Relaxed surfaces of V3B4 (Immm)

Miller indices refer to the conventional cell with roughly a = 3.0 Å, b = 3.0 Å, c = 13.2 Å. A slab's termination, or an adsorbate's site, needn't be the most stable one. Unless it was free, the lattice is the bulk crystal's, which may come from another functional.

A (112) slab (20 B and 15 V atoms), relaxed in RPBE:
35
Lattice="4.2809 0 0 -0.0459 6.9747 0 0 0 23.6314" pbc="T T F"
B 1.097 1.472 7.333
B 0.026 5.49 7.518
V 3.193 2.041 7.582
B 0.015 0.183 7.769
V 2.11 6.375 7.853
V 1.057 3.621 8.034
B 3.19 4.302 8.017
B 3.288 0.728 9.311
V 1.13 1.39 9.545
B 2.181 4.841 9.473
V 0.032 5.671 9.799
V 3.271 2.974 10.008
B 2.181 6.492 10.046
B 1.135 3.627 10.231
B 1.189 0.082 11.372
B 0.092 4.179 11.545
V 3.322 0.724 11.574
V 2.232 5.005 11.816
V 1.189 2.311 12.058
B 0.091 5.831 12.087
B 3.321 2.953 12.259
B 3.33 6.383 13.4
V 1.239 0.061 13.623
B 2.283 3.517 13.585
V 0.151 4.339 13.832
V 3.38 1.645 14.087
B 2.284 5.169 14.159
B 1.223 2.307 14.32
B 1.274 5.708 15.614
V 3.407 6.389 15.598
V 2.354 3.635 15.778
B 0.215 2.852 15.863
V 1.317 0.995 16.049
B 0.157 4.52 16.113
B 3.413 1.563 16.299

A (112) slab with CO added as an adsorbate (40 B, 1 C, 1 O and 30 V atoms), relaxed in RPBE with the first 36 atoms held:
72
Lattice="4.235 6.9747 0 -4.3268 6.9747 0 0 0 23.6314" pbc="T T F"
B -3.23 8.447 6.083
B 1.051 8.447 6.083
V -1.087 2.041 6.332
B 0.026 5.49 6.268
V -1.133 9.015 6.332
B -0.02 12.465 6.268
B 0.015 0.183 6.519
B -0.031 7.157 6.519
V -2.171 6.375 6.603
V 2.11 6.375 6.603
V 1.057 3.621 6.784
B -1.091 4.302 6.767
V 1.011 10.596 6.784
B -1.137 11.277 6.767
B -1.039 7.702 8.061
B 3.242 7.702 8.061
B -2.1 4.841 8.223
B 2.181 4.841 8.223
V -3.197 8.365 8.295
V 1.084 8.365 8.295
V 0.032 5.671 8.549
V -0.013 12.646 8.549
V -1.01 2.974 8.758
B -2.1 6.492 8.796
B 2.181 6.492 8.796
V -1.056 9.949 8.758
B 1.135 3.627 8.981
B 1.089 10.601 8.981
B -3.138 7.056 10.122
B 1.143 7.056 10.122
B 0.092 4.179 10.295
V -1.005 7.698 10.324
V 3.276 7.698 10.324
B 0.047 11.154 10.295
V -2.049 5.005 10.566
V 2.232 5.005 10.566
V 1.186 2.313 10.813
B 0.092 5.831 10.835
V 1.14 9.286 10.804
B 0.044 12.806 10.835
B -0.959 2.953 11.008
B -1.006 9.929 11.01
B -0.951 6.383 12.149
B 3.328 6.383 12.148
B -2.001 3.517 12.332
B -2.043 10.491 12.341
V -3.088 7.032 12.357
V 1.193 7.032 12.377
V 0.15 4.339 12.581
V 0.098 11.316 12.579
V -0.899 1.641 12.832
V -0.955 8.615 12.836
B -2.001 5.171 12.9
B 2.282 5.169 12.914
B 1.228 2.305 13.079
B 1.173 9.282 13.068
B -3.014 5.708 14.336
V -0.867 6.372 14.343
V 3.403 6.396 14.347
B 1.273 5.713 14.373
V -1.922 3.639 14.526
B 0.189 2.855 14.564
B 0.187 9.826 14.595
V -1.968 10.624 14.568
V 1.284 7.966 14.795
B 0.148 4.517 14.855
V -3.006 7.987 14.856
B 0.123 11.493 14.854
B -0.88 1.573 15.049
B -0.88 8.525 15.047
C -2.234 9.115 16.241
O -1.998 10.034 16.995

A (112) slab with CO added as an adsorbate (40 B, 1 C, 1 O and 30 V atoms), relaxed in RPBE with the first 36 atoms held:
72
Lattice="4.235 6.9747 0 -4.3268 6.9747 0 0 0 23.6314" pbc="T T F"
B -3.23 8.447 6.083
B 1.051 8.447 6.083
V -1.087 2.041 6.332
B 0.026 5.49 6.268
V -1.133 9.015 6.332
B -0.02 12.465 6.268
B 0.015 0.183 6.519
B -0.031 7.157 6.519
V -2.171 6.375 6.603
V 2.11 6.375 6.603
V 1.057 3.621 6.784
B -1.091 4.302 6.767
V 1.011 10.596 6.784
B -1.137 11.277 6.767
B -1.039 7.702 8.061
B 3.242 7.702 8.061
B -2.1 4.841 8.223
B 2.181 4.841 8.223
V -3.197 8.365 8.295
V 1.084 8.365 8.295
V 0.032 5.671 8.549
V -0.013 12.646 8.549
V -1.01 2.974 8.758
B -2.1 6.492 8.796
B 2.181 6.492 8.796
V -1.056 9.949 8.758
B 1.135 3.627 8.981
B 1.089 10.601 8.981
B -3.138 7.056 10.122
B 1.143 7.056 10.122
B 0.092 4.179 10.295
V -1.005 7.698 10.324
V 3.276 7.698 10.324
B 0.047 11.154 10.295
V -2.049 5.005 10.566
V 2.232 5.005 10.566
V 1.189 2.312 10.803
B 0.092 5.83 10.837
V 1.142 9.285 10.804
B 0.042 12.806 10.839
B -0.961 2.953 11.005
B -1.004 9.928 11.008
B -0.952 6.383 12.148
B 3.33 6.384 12.159
B -1.998 3.511 12.334
B -2.044 10.49 12.332
V -3.095 7.034 12.384
V 1.2 7.03 12.379
V 0.151 4.336 12.576
V 0.102 11.314 12.582
V -0.9 1.645 12.822
V -0.948 8.621 12.834
B -2 5.165 12.899
B 2.291 5.167 12.918
B 1.224 2.305 13.067
B 1.174 9.274 13.067
B -3 5.692 14.347
B 1.252 5.69 14.325
V -0.877 6.38 14.342
V -1.927 3.629 14.529
V 3.397 6.371 14.451
V -1.973 10.583 14.524
B 0.22 2.853 14.617
B 0.166 9.812 14.62
V -3.01 7.967 14.8
V 1.262 7.965 14.802
B 0.152 4.517 14.861
B 0.137 11.469 14.857
B -0.891 1.61 15.008
B -0.919 8.526 15.052
C 3.127 6.478 16.384
O 2.941 6.523 17.538
